Relaxed structures: P6/mmm MgB2(10-11) on Cmcm VB(010)

6 cells of MgB2(10-11) on 9 of VB(010), with [2-1-1-3] along [100]; the film is strained by +2.1% and −2.2% in the plane and +0.6% along its normal. The learned potential PET-MAD placed the film on the substrate, for up to three pairs of terminations. DFT then relaxed up to 6 Å on each side of the interface, with the rest of the substrate held and the rest of the film rigid, and the same atoms of each slab alone.

The interface (126 B, 36 Mg and 54 V atoms), relaxed in r2SCAN+rVV10:
216
Lattice="0 9.0924 0 -8.8656 -3.0308 0 0 0 36" pbc="T T F"
V -6.65 0 6.562
V -3.695 0 6.562
V -0.74 0 6.562
V -6.65 3.031 6.562
V -3.695 3.031 6.562
V -0.74 3.031 6.562
V -6.65 6.062 6.562
V -3.695 6.062 6.562
V -0.74 6.062 6.562
B -8.127 -1.519 7.129
B -5.172 -1.519 7.129
B -8.127 1.512 7.129
B -5.172 1.512 7.129
B -2.217 1.512 7.129
B -8.127 4.543 7.129
B -5.172 4.543 7.129
B -2.217 4.543 7.129
B -2.217 7.574 7.129
B -6.65 -1.515 8.135
B -6.65 1.516 8.135
B -3.695 1.516 8.135
B -0.74 1.516 8.135
B -6.65 4.546 8.135
B -3.695 4.546 8.135
B -0.74 4.546 8.135
B -3.695 7.577 8.135
B -0.74 7.577 8.135
V -8.126 0 8.817
V -5.171 0 8.817
V -2.216 0 8.817
V -8.126 3.031 8.817
V -5.171 3.031 8.817
V -2.216 3.031 8.817
V -8.126 6.062 8.817
V -5.171 6.062 8.817
V -2.216 6.062 8.817
V -6.649 -1.515 10.455
V -6.649 1.516 10.455
V -3.694 1.516 10.455
V -0.739 1.516 10.455
V -6.649 4.547 10.455
V -3.694 4.547 10.455
V -0.739 4.547 10.455
V -3.694 7.577 10.455
V -0.739 7.577 10.455
B -8.127 0 11.121
B -5.172 0 11.121
B -2.216 0 11.121
B -8.127 3.031 11.121
B -5.172 3.031 11.121
B -2.216 3.031 11.121
B -8.127 6.062 11.121
B -5.172 6.062 11.121
B -2.216 6.062 11.121
B -6.649 0 12.127
B -3.694 0 12.127
B -0.739 0 12.127
B -6.649 3.031 12.127
B -3.694 3.031 12.127
B -0.739 3.031 12.127
B -6.649 6.062 12.127
B -3.694 6.062 12.127
B -0.739 6.062 12.127
V -8.126 -1.513 12.797
V -5.172 -1.516 12.803
V -8.128 1.514 12.804
V -5.173 1.517 12.8
V -2.221 1.519 12.803
V -8.129 4.544 12.794
V -5.17 4.546 12.805
V -2.216 4.547 12.812
V -2.217 7.576 12.798
V -3.701 -0.005 14.442
V -0.742 0.013 14.437
V -6.645 3.026 14.442
V -0.736 3.039 14.445
V -6.651 6.063 14.421
V -6.652 0 14.458
V -3.7 3.04 14.455
V -3.683 6.071 14.462
V -0.74 6.053 14.454
B -8.123 -1.514 15.113
B -5.172 -1.525 15.15
B -5.185 1.517 15.124
B -2.217 1.527 15.106
B -8.134 4.543 15.087
B -5.159 4.557 15.117
B -2.224 7.584 15.131
B -8.132 1.515 15.157
B -2.209 4.541 15.164
B -6.664 -1.558 16.092
B -6.657 1.544 16.114
B -3.714 1.507 16.087
B -0.715 1.549 16.112
B -0.736 4.503 16.129
B -6.643 4.551 16.071
B -3.685 7.578 16.136
B -0.756 7.608 16.075
B -3.674 4.58 16.159
V -2.211 0.092 16.733
V -8.166 6.009 16.72
V -8.067 -0.052 16.839
V -5.174 0.023 16.812
V -2.286 2.946 16.817
V -8.134 3.124 16.801
V -5.178 3.062 16.777
V -5.21 6.004 16.791
V -2.127 6.075 16.863
B -3.649 1.179 17.901
B -0.621 1.63 17.922
B -6.594 4.489 17.88
B -3.567 4.948 17.987
B -6.391 -0.264 18.409
B -0.477 6.218 18.442
Mg -3.998 7.427 18.727
B -2.14 1.64 18.807
Mg -7.093 1.916 18.839
Mg -1.062 3.944 18.838
B -5.083 5.105 18.835
B -5.082 0.797 18.903
B -8.034 4.274 18.857
Mg -6.998 6.561 18.939
Mg -1.141 8.42 18.914
B -7.936 -0.356 19.055
Mg -4.072 2.983 19.124
B -2.002 6.201 19.074
B -8.317 0.516 20.539
B -5.351 1.572 20.497
B -2.361 2.526 20.52
B -8.284 5.095 20.48
B -5.339 6.059 20.492
B -2.42 7.102 20.515
Mg -6.15 -0.708 20.931
Mg -3.207 0.291 20.927
Mg -0.252 1.295 20.939
Mg -6.176 3.835 20.947
Mg -0.26 5.846 20.937
Mg -3.188 4.849 20.971
B -6.994 1.526 21.227
B -1.08 3.535 21.215
B -6.972 6.068 21.209
B -4.053 7.088 21.173
B -1.068 8.091 21.235
B -4.011 2.526 21.273
B -7.337 -2.029 22.655
B -4.4 -1.017 22.652
B -1.423 -0.014 22.659
B -7.34 2.509 22.663
B -4.376 3.522 22.673
B -1.438 4.537 22.66
Mg -8.166 0.231 23.028
Mg -5.212 1.241 23.027
Mg -2.249 2.246 23.033
Mg -8.161 4.778 23.026
Mg -5.214 5.789 23.02
Mg -2.259 6.806 23.028
B -6.033 -1.04 23.377
B -3.078 -0.03 23.377
B -0.122 0.98 23.377
B -6.033 3.506 23.377
B -3.078 4.516 23.377
B -0.122 5.526 23.377
B -6.392 -0.056 24.794
B -3.436 0.954 24.794
B -0.481 1.965 24.794
B -6.392 4.49 24.794
B -3.436 5.501 24.794
B -0.481 6.511 24.794
Mg -7.214 -2.34 25.128
Mg -4.259 -1.33 25.128
Mg -1.304 -0.32 25.128
Mg -7.214 2.206 25.128
Mg -4.259 3.216 25.128
Mg -1.304 4.226 25.128
B -8.044 -0.063 25.492
B -5.089 0.948 25.492
B -2.134 1.958 25.492
B -8.044 4.484 25.492
B -5.089 5.494 25.492
B -2.134 6.504 25.492
B -8.39 0.912 26.934
B -5.435 1.922 26.934
B -2.479 2.933 26.934
B -8.39 5.458 26.934
B -5.435 6.469 26.934
B -2.479 7.479 26.934
Mg -6.266 -0.37 27.167
Mg -3.31 0.641 27.167
Mg -0.355 1.651 27.167
Mg -6.266 4.176 27.167
Mg -3.31 5.187 27.167
Mg -0.355 6.197 27.167
B -7.066 1.852 27.621
B -4.111 2.863 27.621
B -1.156 3.873 27.621
B -7.066 6.399 27.621
B -4.111 7.409 27.621
B -1.156 8.419 27.621
B -7.421 -1.717 29.212
B -4.465 -0.706 29.212
B -1.51 0.304 29.212
B -7.421 2.83 29.212
B -4.465 3.84 29.212
B -1.51 4.85 29.212
Mg -8.24 0.525 29.402
Mg -5.285 1.535 29.402
Mg -2.33 2.545 29.402
Mg -8.24 5.071 29.402
Mg -5.285 6.081 29.402
Mg -2.33 7.091 29.402
B -6.086 -0.796 29.534
B -3.131 0.214 29.534
B -0.175 1.225 29.534
B -6.086 3.751 29.534
B -3.131 4.761 29.534
B -0.175 5.771 29.534

The strained slab of P6/mmm MgB2(10-11) alone (72 B and 36 Mg atoms), relaxed in r2SCAN+rVV10:
108
Lattice="0 9.0924 0 -8.8656 -3.0308 0 0 0 24" pbc="T T F"
B -6.391 -0.212 6.461
B -3.436 0.798 6.461
B -0.48 1.809 6.461
B -6.391 4.335 6.461
B -3.436 5.345 6.461
B -0.48 6.355 6.461
Mg -7.184 1.989 6.652
Mg -4.229 2.999 6.652
Mg -1.273 4.009 6.652
Mg -7.184 6.535 6.652
Mg -4.228 7.545 6.652
Mg -1.273 8.555 6.652
B -8 -0.338 6.789
B -5.045 0.673 6.79
B -2.09 1.683 6.79
B -8.001 4.209 6.79
B -5.045 5.219 6.789
B -2.09 6.229 6.79
B -8.339 0.635 8.455
B -5.384 1.645 8.455
B -2.429 2.655 8.455
B -8.339 5.181 8.455
B -5.384 6.191 8.455
B -2.429 7.202 8.455
Mg -6.181 -0.68 8.883
Mg -3.226 0.33 8.883
Mg -0.271 1.34 8.883
Mg -6.181 3.866 8.883
Mg -3.226 4.876 8.883
Mg -0.271 5.887 8.883
B -7.016 1.569 9.1
B -4.061 2.58 9.1
B -1.105 3.59 9.1
B -7.016 6.116 9.1
B -4.061 7.126 9.1
B -1.105 8.136 9.1
B -7.36 -1.991 10.584
B -4.405 -0.981 10.584
B -1.45 0.03 10.584
B -7.36 2.555 10.584
B -4.405 3.566 10.584
B -1.449 4.576 10.584
Mg -8.181 0.272 10.948
Mg -5.226 1.282 10.948
Mg -2.27 2.293 10.948
Mg -8.181 4.819 10.948
Mg -5.226 5.829 10.948
Mg -2.27 6.839 10.948
B -6.048 -1.003 11.294
B -3.092 0.007 11.294
B -0.137 1.018 11.294
B -6.048 3.543 11.294
B -3.092 4.554 11.294
B -0.137 5.564 11.294
B -6.406 -0.018 12.711
B -3.451 0.992 12.711
B -0.496 2.002 12.711
B -6.406 4.528 12.711
B -3.451 5.538 12.711
B -0.496 6.549 12.711
Mg -7.229 -2.303 13.045
Mg -4.274 -1.292 13.045
Mg -1.318 -0.282 13.045
Mg -7.229 2.244 13.045
Mg -4.274 3.254 13.045
Mg -1.318 4.264 13.045
B -8.059 -0.025 13.409
B -5.104 0.985 13.409
B -2.148 1.995 13.409
B -8.059 4.521 13.409
B -5.104 5.532 13.409
B -2.148 6.542 13.409
B -8.405 0.95 14.851
B -5.449 1.96 14.851
B -2.494 2.97 14.851
B -8.405 5.496 14.851
B -5.449 6.506 14.851
B -2.494 7.516 14.851
Mg -6.28 -0.332 15.084
Mg -3.325 0.678 15.084
Mg -0.37 1.688 15.084
Mg -6.28 4.214 15.084
Mg -3.325 5.224 15.084
Mg -0.37 6.235 15.084
B -7.081 1.89 15.538
B -4.126 2.9 15.538
B -1.17 3.91 15.538
B -7.081 6.436 15.538
B -4.126 7.447 15.538
B -1.17 8.457 15.538
B -7.435 -1.679 17.13
B -4.48 -0.669 17.13
B -1.525 0.342 17.13
B -7.435 2.867 17.13
B -4.48 3.878 17.13
B -1.525 4.888 17.13
Mg -8.255 0.562 17.319
Mg -5.3 1.573 17.319
Mg -2.345 2.583 17.319
Mg -8.255 5.109 17.319
Mg -5.3 6.119 17.319
Mg -2.345 7.129 17.319
B -6.101 -0.758 17.452
B -3.145 0.252 17.452
B -0.19 1.262 17.452
B -6.101 3.788 17.452
B -3.145 4.798 17.452
B -0.19 5.809 17.452

The interface (126 B, 36 Mg and 54 V atoms), relaxed in r2SCAN+rVV10:
216
Lattice="0 9.0924 0 -8.8656 -3.0308 0 0 0 38.4" pbc="T T F"
B -6.646 -0.002 7.609
B -3.691 -0.002 7.609
B -0.736 -0.002 7.609
B -6.646 3.028 7.609
B -3.691 3.028 7.609
B -0.736 3.029 7.609
B -6.646 6.059 7.609
B -3.691 6.059 7.609
B -0.736 6.059 7.609
V -8.125 -1.515 7.959
V -5.17 -1.515 7.959
V -8.125 1.515 7.959
V -5.17 1.515 7.959
V -2.214 1.515 7.959
V -8.125 4.546 7.959
V -5.17 4.546 7.959
V -2.214 4.546 7.959
V -2.214 7.577 7.959
V -6.649 -0.001 9.716
V -3.693 -0.001 9.716
V -0.738 -0.001 9.716
V -6.649 3.03 9.716
V -3.693 3.03 9.716
V -0.738 3.03 9.716
V -6.649 6.06 9.716
V -3.693 6.06 9.716
V -0.738 6.061 9.716
B -8.127 -1.517 10.338
B -5.171 -1.517 10.338
B -8.127 1.514 10.338
B -5.171 1.514 10.338
B -2.216 1.514 10.338
B -8.127 4.545 10.338
B -5.171 4.545 10.338
B -2.216 4.545 10.338
B -2.216 7.575 10.338
B -6.649 -1.516 11.367
B -6.649 1.515 11.367
B -3.694 1.515 11.367
B -0.739 1.515 11.367
B -6.649 4.546 11.367
B -3.694 4.546 11.367
B -0.739 4.546 11.367
B -3.694 7.577 11.367
B -0.739 7.577 11.367
V -8.127 0 12.041
V -5.171 0 12.041
V -2.216 0 12.041
V -8.127 3.031 12.041
V -5.171 3.031 12.041
V -2.216 3.031 12.041
V -8.127 6.062 12.041
V -5.171 6.062 12.041
V -2.216 6.062 12.041
V -6.645 -1.516 13.668
V -6.653 1.517 13.664
V -3.695 1.511 13.661
V -0.737 1.512 13.662
V -6.647 4.548 13.67
V -3.69 4.554 13.672
V -0.741 4.554 13.675
V -3.693 7.57 13.676
V -0.741 7.569 13.673
B -8.126 0.005 14.337
B -5.168 -0.006 14.343
B -2.212 -0.017 14.343
B -5.177 3.032 14.337
B -2.214 3.041 14.329
B -8.129 6.058 14.342
B -8.124 3.029 14.356
B -5.165 6.067 14.352
B -2.214 6.063 14.37
B -3.69 3.03 15.337
B -6.648 0.005 15.357
B -3.696 -0.005 15.37
B -0.736 -0.007 15.381
B -6.653 3.032 15.386
B -0.74 3.035 15.352
B -6.644 6.064 15.352
B -3.691 6.065 15.4
B -0.738 6.064 15.4
V -8.119 -1.513 15.992
V -8.132 1.518 16.03
V -5.175 1.525 15.992
V -2.216 1.502 15.959
V -8.122 4.55 16.021
V -5.165 4.536 16.005
V -5.171 -1.507 16.056
V -2.214 4.544 16.051
V -2.217 7.585 16.053
V -6.623 0.001 17.648
V -3.689 2.986 17.602
V -0.779 3.021 17.636
V -6.626 6.062 17.622
V -3.702 0.036 17.713
V -0.728 0.031 17.763
V -6.682 3.022 17.806
V -3.699 6.069 17.767
V -0.706 6.08 17.794
B -2.204 1.469 18.105
B -8.088 -1.476 18.185
B -8.142 1.44 18.221
B -5.144 1.583 18.192
B -5.146 4.504 18.215
B -8.072 4.675 18.184
B -2.201 7.592 18.314
B -5.198 -1.525 18.406
B -2.283 4.47 18.362
B -6.705 -1.551 19.266
B -3.778 4.314 19.292
B -0.776 4.378 19.275
B -3.696 7.7 19.339
B -2.126 -0.032 19.412
B -5.069 3.045 19.353
B -8.026 6.339 19.376
B -7.904 2.383 19.637
Mg -8.411 -0.276 20.218
Mg -5.587 0.571 20.19
Mg -2.704 2.204 20.163
Mg -5.593 5.567 20.2
B -0.624 0.572 20.341
Mg -2.51 6.005 20.273
B -6.466 3.161 20.376
Mg -8.659 4.419 20.358
B -3.413 -0.243 20.506
B -0.418 5.271 20.606
B -0.896 1.602 21.763
B -6.781 4.158 21.815
B -3.83 0.661 21.862
B -3.854 5.231 22.043
B -0.859 6.163 21.979
B -6.804 -0.339 22.064
Mg -4.688 2.892 22.249
Mg -7.568 1.893 22.305
Mg -7.609 6.4 22.288
Mg -4.589 7.465 22.312
Mg -1.704 8.447 22.331
Mg -1.625 3.886 22.372
B -2.545 1.679 22.538
B -8.414 -0.463 22.562
B -5.475 0.57 22.6
B -8.422 4.147 22.645
B -5.469 5.154 22.552
B -2.518 6.113 22.637
B -2.855 2.589 24.028
B -8.754 5.111 24.049
B -8.756 0.558 24.051
B -5.823 1.575 24.055
B -5.806 6.123 24.051
B -2.872 7.131 24.063
Mg -6.632 -0.732 24.445
Mg -3.682 0.314 24.404
Mg -0.73 1.31 24.399
Mg -6.635 3.843 24.399
Mg -3.685 4.831 24.44
Mg -0.719 5.858 24.425
B -7.459 1.549 24.755
B -4.503 2.56 24.755
B -1.548 3.57 24.755
B -7.459 6.096 24.755
B -4.503 7.106 24.755
B -1.548 8.116 24.755
B -7.817 -2.012 26.173
B -4.862 -1.002 26.173
B -1.907 0.009 26.173
B -7.817 2.534 26.173
B -4.862 3.544 26.173
B -1.907 4.555 26.173
Mg -8.64 0.25 26.506
Mg -5.685 1.26 26.506
Mg -2.729 2.27 26.506
Mg -8.64 4.796 26.506
Mg -5.685 5.806 26.506
Mg -2.729 6.816 26.506
B -6.515 -1.009 26.87
B -3.559 0.002 26.87
B -0.604 1.012 26.87
B -6.515 3.538 26.87
B -3.559 4.548 26.87
B -0.604 5.558 26.87
B -6.86 -0.034 28.312
B -3.905 0.976 28.312
B -0.95 1.987 28.312
B -6.86 4.512 28.312
B -3.905 5.523 28.312
B -0.95 6.533 28.312
Mg -7.691 -2.326 28.545
Mg -4.736 -1.316 28.545
Mg -1.781 -0.305 28.545
Mg -7.691 2.22 28.545
Mg -4.736 3.231 28.545
Mg -1.781 4.241 28.545
B -8.492 -0.104 28.999
B -5.537 0.906 28.999
B -2.581 1.917 28.999
B -8.492 4.442 28.999
B -5.537 5.453 28.999
B -2.581 6.463 28.999
B -8.847 0.873 30.59
B -5.891 1.884 30.59
B -2.936 2.894 30.59
B -8.847 5.42 30.59
B -5.891 6.43 30.59
B -2.936 7.44 30.59
Mg -6.711 -0.421 30.78
Mg -3.756 0.589 30.78
Mg -0.8 1.599 30.78
Mg -6.711 4.125 30.78
Mg -3.756 5.135 30.78
Mg -0.8 6.146 30.78
B -7.512 1.794 30.913
B -4.556 2.804 30.913
B -1.601 3.815 30.913
B -7.512 6.34 30.913
B -4.556 7.351 30.913
B -1.601 8.361 30.913
